Relaxed structures: Pm-3m TmIn3(100) on Fm-3m TiN(100)

4 cells of TmIn3(100) on 9 of TiN(100), with [001] along [011]; the film is strained by −1.4% and −1.4% in the plane and +1.6% along its normal. The learned potential PET-MAD placed the film on the substrate, for up to three pairs of terminations. DFT then relaxed up to 6 Å on each side of the interface, with the rest of the substrate held and the rest of the film rigid, and the same atoms of each slab alone.

The interface (36 In, 54 N, 54 Ti and 12 Tm atoms), relaxed in r2SCAN+rVV10:
156
Lattice="8.9787 0 0 0 8.9787 0 0 0 38.4" pbc="T T F"
N 0.001 0 6.627
N 2.994 0 6.627
N 5.987 0 6.627
N 0.001 2.993 6.627
N 2.994 2.993 6.627
N 5.987 2.993 6.627
N 0.001 5.985 6.627
N 2.994 5.985 6.627
N 5.987 5.985 6.627
Ti 1.496 1.494 6.81
Ti 4.489 1.494 6.81
Ti 7.482 1.494 6.81
Ti 1.496 4.487 6.81
Ti 4.489 4.487 6.81
Ti 7.482 4.487 6.81
Ti 1.496 7.48 6.81
Ti 4.489 7.48 6.81
Ti 7.482 7.48 6.81
N 1.496 1.495 8.791
N 4.489 1.495 8.791
N 7.482 1.495 8.791
Ti 2.991 2.991 8.811
Ti 5.984 2.991 8.811
Ti 8.976 2.991 8.811
N 1.496 4.488 8.791
N 4.489 4.488 8.791
N 7.482 4.488 8.791
Ti 2.991 5.984 8.811
Ti 5.984 5.984 8.811
Ti 8.976 5.984 8.811
N 1.496 7.481 8.791
N 4.489 7.481 8.791
N 7.482 7.481 8.791
Ti 2.991 8.977 8.811
Ti 5.984 8.977 8.811
Ti 8.976 8.977 8.811
Ti 1.494 1.496 10.891
Ti 4.487 1.496 10.891
Ti 7.48 1.496 10.891
N -0.001 2.992 10.92
N 2.992 2.992 10.92
N 5.985 2.992 10.92
Ti 1.494 4.489 10.891
Ti 4.487 4.489 10.891
Ti 7.48 4.489 10.891
N -0.001 5.984 10.92
N 2.992 5.984 10.92
N 5.985 5.984 10.92
Ti 1.494 7.482 10.891
Ti 4.487 7.482 10.891
Ti 7.48 7.482 10.891
N -0.001 8.977 10.92
N 2.992 8.977 10.92
N 5.985 8.977 10.92
N 4.487 1.496 12.949
Ti 2.994 0.001 13.01
Ti 5.982 0.002 13.01
N 1.494 1.496 12.981
N 7.481 1.496 12.981
Ti 2.993 2.99 13.01
Ti 5.982 2.99 13.01
Ti 8.977 2.996 13.032
N 1.488 4.496 13.02
N 4.487 4.489 12.981
N 7.487 4.495 13.02
Ti 2.988 5.985 13.032
Ti 5.988 5.985 13.032
Ti 8.977 5.985 13.029
N 1.488 7.475 13.02
N 4.488 7.481 12.981
N 7.487 7.475 13.02
Ti 8.977 8.974 13.032
Ti 4.487 1.495 15.004
Ti 1.437 1.496 15.075
Ti 7.536 1.496 15.075
N 2.986 2.997 15.091
N 5.987 2.997 15.091
Ti 4.487 4.545 15.075
Ti 4.487 7.426 15.075
N 2.986 8.974 15.091
N 5.988 8.974 15.091
N 8.976 3.017 15.157
Ti 1.474 4.509 15.17
Ti 7.5 4.508 15.17
N 2.966 5.985 15.157
N 6.008 5.985 15.157
N 8.976 5.985 15.229
Ti 1.474 7.462 15.17
Ti 7.5 7.462 15.17
N 8.976 8.953 15.157
Ti 3.034 0.043 17.058
Ti 5.94 0.043 17.058
N 4.487 1.496 17.105
Ti 3.034 2.949 17.058
Ti 5.94 2.949 17.058
Ti 8.976 0.048 17.198
N 1.518 1.496 17.175
N 7.456 1.496 17.174
Ti 8.976 2.944 17.197
N 4.487 4.465 17.174
Ti 3.039 5.985 17.198
Ti 5.934 5.985 17.198
N 4.487 7.505 17.174
N 1.539 4.443 17.433
N 7.434 4.443 17.433
Ti 8.976 5.985 17.401
N 1.539 7.527 17.433
N 7.434 7.527 17.433
In 4.484 1.495 19.577
Tm 2.037 3.944 19.773
Tm 6.934 3.943 19.773
Tm 2.037 8.026 19.774
Tm 6.934 8.026 19.773
In 8.974 1.495 19.893
In 4.485 5.985 19.893
In 8.974 5.985 20.358
In 2.235 1.495 22.027
In 6.734 1.495 22.027
In 4.485 3.745 22.027
In 4.485 8.224 22.027
In 8.974 3.685 22.296
In 2.295 5.985 22.296
In 6.674 5.985 22.296
In 8.974 8.284 22.296
In 4.484 1.495 24.494
In 8.974 1.495 24.521
Tm 2.275 3.704 24.5
Tm 6.694 3.705 24.499
In 4.484 5.985 24.521
In 8.974 5.985 24.501
Tm 2.275 8.265 24.5
Tm 6.694 8.265 24.499
In 2.24 1.495 26.793
In 6.729 1.495 26.793
In 4.485 3.74 26.793
In 8.974 3.74 26.793
In 2.24 5.985 26.793
In 6.729 5.985 26.793
In 4.485 8.229 26.793
In 8.974 8.229 26.793
Tm 2.239 3.738 29.09
Tm 6.729 3.738 29.09
Tm 2.239 8.227 29.09
Tm 6.729 8.227 29.09
In 4.485 1.496 29.228
In 8.974 1.496 29.228
In 4.485 5.985 29.228
In 8.974 5.985 29.228
In 2.244 1.492 31.615
In 6.734 1.492 31.615
In 4.487 3.736 31.616
In 8.976 3.736 31.616
In 2.244 5.981 31.615
In 6.734 5.981 31.615
In 4.487 8.225 31.616
In 8.976 8.225 31.616

The strained slab of Pm-3m TmIn3(100) alone (36 In and 12 Tm atoms), relaxed in r2SCAN+rVV10:
48
Lattice="8.9787 0 0 0 8.9787 0 0 0 25.6" pbc="T T F"
In 4.481 1.495 6.911
In 8.97 1.495 6.911
In 4.481 5.984 6.911
In 8.97 5.984 6.911
Tm 2.236 3.74 7.117
Tm 6.725 3.74 7.117
Tm 2.236 8.229 7.117
Tm 6.725 8.229 7.117
In 2.236 1.495 9.301
In 6.726 1.495 9.301
In 4.481 3.74 9.301
In 8.97 3.74 9.301
In 2.236 5.984 9.301
In 6.726 5.984 9.301
In 4.481 8.229 9.301
In 8.97 8.229 9.301
In 4.481 1.495 11.648
In 8.971 1.495 11.648
Tm 2.237 3.74 11.632
Tm 6.726 3.74 11.632
In 4.481 5.984 11.648
In 8.971 5.984 11.648
Tm 2.237 8.229 11.632
Tm 6.726 8.229 11.632
In 2.237 1.495 13.944
In 6.726 1.495 13.944
In 4.482 3.74 13.944
In 8.971 3.74 13.944
In 2.237 5.984 13.944
In 6.726 5.984 13.944
In 4.482 8.229 13.944
In 8.971 8.229 13.944
Tm 2.237 3.738 16.242
Tm 6.726 3.738 16.242
Tm 2.237 8.227 16.242
Tm 6.726 8.227 16.242
In 4.482 1.496 16.379
In 8.971 1.496 16.379
In 4.482 5.985 16.379
In 8.971 5.985 16.379
In 2.241 1.491 18.766
In 6.731 1.491 18.766
In 4.484 3.736 18.767
In 8.973 3.736 18.767
In 2.241 5.981 18.766
In 6.731 5.981 18.766
In 4.484 8.225 18.767
In 8.973 8.225 18.767

The interface (36 In, 54 N, 54 Ti and 12 Tm atoms), relaxed in r2SCAN+rVV10:
156
Lattice="8.9787 0 0 0 8.9787 0 0 0 38.4" pbc="T T F"
N 0.001 0 6.52
N 2.994 0 6.52
N 5.987 0 6.52
N 0.001 2.993 6.52
N 2.994 2.993 6.52
N 5.987 2.993 6.52
N 0.001 5.985 6.52
N 2.994 5.985 6.52
N 5.987 5.985 6.52
Ti 1.496 1.494 6.703
Ti 4.489 1.494 6.703
Ti 7.482 1.494 6.703
Ti 1.496 4.487 6.703
Ti 4.489 4.487 6.703
Ti 7.482 4.487 6.703
Ti 1.496 7.48 6.703
Ti 4.489 7.48 6.703
Ti 7.482 7.48 6.703
N 1.496 1.495 8.684
N 4.489 1.495 8.684
N 7.482 1.495 8.684
Ti 2.991 2.991 8.704
Ti 5.984 2.991 8.704
Ti 8.976 2.991 8.704
N 1.496 4.488 8.684
N 4.489 4.488 8.684
N 7.482 4.488 8.684
Ti 2.991 5.984 8.704
Ti 5.984 5.984 8.704
Ti 8.976 5.984 8.704
N 1.496 7.481 8.684
N 4.489 7.481 8.684
N 7.482 7.481 8.684
Ti 2.991 8.977 8.704
Ti 5.984 8.977 8.704
Ti 8.976 8.977 8.704
Ti 1.494 1.496 10.784
Ti 4.487 1.496 10.784
Ti 7.48 1.496 10.784
N -0.001 2.992 10.813
N 2.992 2.992 10.813
N 5.985 2.992 10.813
Ti 1.494 4.489 10.784
Ti 4.487 4.489 10.784
Ti 7.48 4.489 10.784
N -0.001 5.984 10.813
N 2.992 5.984 10.813
N 5.985 5.984 10.813
Ti 1.494 7.482 10.784
Ti 4.487 7.482 10.784
Ti 7.48 7.482 10.784
N -0.001 8.977 10.813
N 2.992 8.977 10.813
N 5.985 8.977 10.813
Ti 5.987 -0.001 12.914
Ti 8.975 0 12.914
N 1.496 1.496 12.882
N 4.487 1.496 12.881
N 7.481 1.496 12.884
Ti 2.991 2.997 12.912
Ti 5.986 2.992 12.914
Ti 8.975 2.992 12.914
N 1.495 4.488 12.883
N 4.487 4.489 12.883
N 7.481 4.489 12.886
Ti 0 5.985 12.911
Ti 2.991 5.985 12.918
Ti 5.982 5.985 12.912
N 1.495 7.482 12.883
N 4.487 7.482 12.882
N 7.481 7.481 12.886
Ti 2.991 8.974 12.912
N 2.991 0 15.048
Ti 1.492 1.496 14.993
Ti 4.489 1.496 14.992
Ti 7.48 1.496 14.995
N 2.991 2.992 15.048
N 5.984 2.995 15.036
N 8.976 2.995 15.036
Ti 1.49 4.489 14.996
Ti 4.491 4.489 14.996
Ti 7.481 4.494 15.002
N 2.991 5.985 15.031
Ti 1.49 7.481 14.997
Ti 4.492 7.481 14.995
Ti 7.48 7.477 15.002
N 5.984 8.975 15.036
N 8.976 8.975 15.036
N 5.985 5.985 15.055
N 8.976 5.985 15.056
Ti 2.991 0.012 17.068
N 1.48 1.496 17.084
N 4.501 1.496 17.081
Ti 0.003 2.999 17.071
Ti 2.991 2.98 17.068
Ti 5.978 2.999 17.068
N 1.506 4.489 17.109
N 4.476 4.491 17.11
N 7.48 4.469 17.099
Ti 2.991 5.985 17.07
Ti 5.992 5.985 17.098
Ti 8.968 5.985 17.099
N 1.506 7.481 17.109
N 4.476 7.479 17.111
N 7.48 7.501 17.099
Ti 0.003 8.971 17.07
Ti 5.978 8.971 17.068
N 7.481 1.496 17.15
In 7.444 1.493 19.764
In 2.955 1.493 19.96
In 0.661 3.735 19.983
In 5.242 3.73 19.973
In 2.95 5.983 20.048
In 7.44 5.983 19.994
In 0.661 8.23 19.983
In 5.243 8.235 19.973
In 0.696 1.493 22.278
In 5.207 1.493 22.28
In 0.699 5.983 22.305
In 5.202 5.983 22.302
Tm 2.952 3.726 22.384
Tm 2.952 8.239 22.385
Tm 7.439 3.726 22.483
Tm 7.439 8.239 22.483
In 2.95 1.493 24.688
In 7.441 1.493 24.714
In 0.719 3.742 24.705
In 5.183 3.743 24.704
In 2.95 5.983 24.709
In 7.44 5.983 24.723
In 0.719 8.223 24.705
In 5.183 8.222 24.704
In 0.706 1.493 26.993
In 5.195 1.493 26.993
Tm 2.951 3.738 26.993
Tm 7.44 3.738 26.993
In 0.706 5.983 26.993
In 5.195 5.983 26.993
Tm 2.951 8.227 26.993
Tm 7.44 8.227 26.993
In 2.947 1.493 29.36
In 7.436 1.493 29.36
In 0.703 3.737 29.36
In 5.193 3.737 29.36
In 2.947 5.983 29.36
In 7.436 5.983 29.36
In 0.703 8.226 29.36
In 5.193 8.226 29.36
Tm 2.947 3.737 31.634
Tm 7.436 3.737 31.634
Tm 2.947 8.226 31.634
Tm 7.436 8.226 31.634
In 0.703 1.492 31.765
In 5.192 1.492 31.765
In 0.703 5.982 31.765
In 5.192 5.982 31.765

The strained slab of Pm-3m TmIn3(100) alone (36 In and 12 Tm atoms), relaxed in r2SCAN+rVV10:
48
Lattice="8.9787 0 0 0 8.9787 0 0 0 25.6" pbc="T T F"
In 2.95 1.493 6.905
In 7.439 1.493 6.904
In 0.704 3.738 6.906
In 5.193 3.738 6.906
In 2.949 5.983 6.907
In 7.439 5.983 6.906
In 0.704 8.226 6.905
In 5.193 8.227 6.905
In 0.703 1.495 9.244
In 5.192 1.495 9.245
In 0.703 5.984 9.247
In 5.193 5.985 9.246
Tm 2.948 3.74 9.4
Tm 7.437 3.739 9.4
Tm 2.948 8.229 9.401
Tm 7.437 8.229 9.401
In 2.948 1.495 11.68
In 7.437 1.494 11.681
In 0.703 3.739 11.681
In 5.192 3.739 11.681
In 2.948 5.984 11.681
In 7.437 5.984 11.681
In 0.703 8.229 11.681
In 5.192 8.229 11.682
In 0.704 1.496 13.997
In 5.194 1.496 13.997
Tm 2.949 3.74 13.997
Tm 7.438 3.74 13.997
In 0.704 5.985 13.997
In 5.194 5.985 13.997
Tm 2.949 8.23 13.997
Tm 7.438 8.23 13.997
In 2.945 1.496 16.363
In 7.435 1.496 16.363
In 0.702 3.739 16.363
In 5.191 3.739 16.363
In 2.945 5.985 16.363
In 7.435 5.985 16.363
In 0.702 8.229 16.363
In 5.191 8.229 16.363
Tm 2.945 3.739 18.638
Tm 7.435 3.739 18.638
Tm 2.945 8.229 18.638
Tm 7.435 8.229 18.638
In 0.701 1.495 18.769
In 5.19 1.495 18.769
In 0.701 5.984 18.769
In 5.19 5.984 18.769
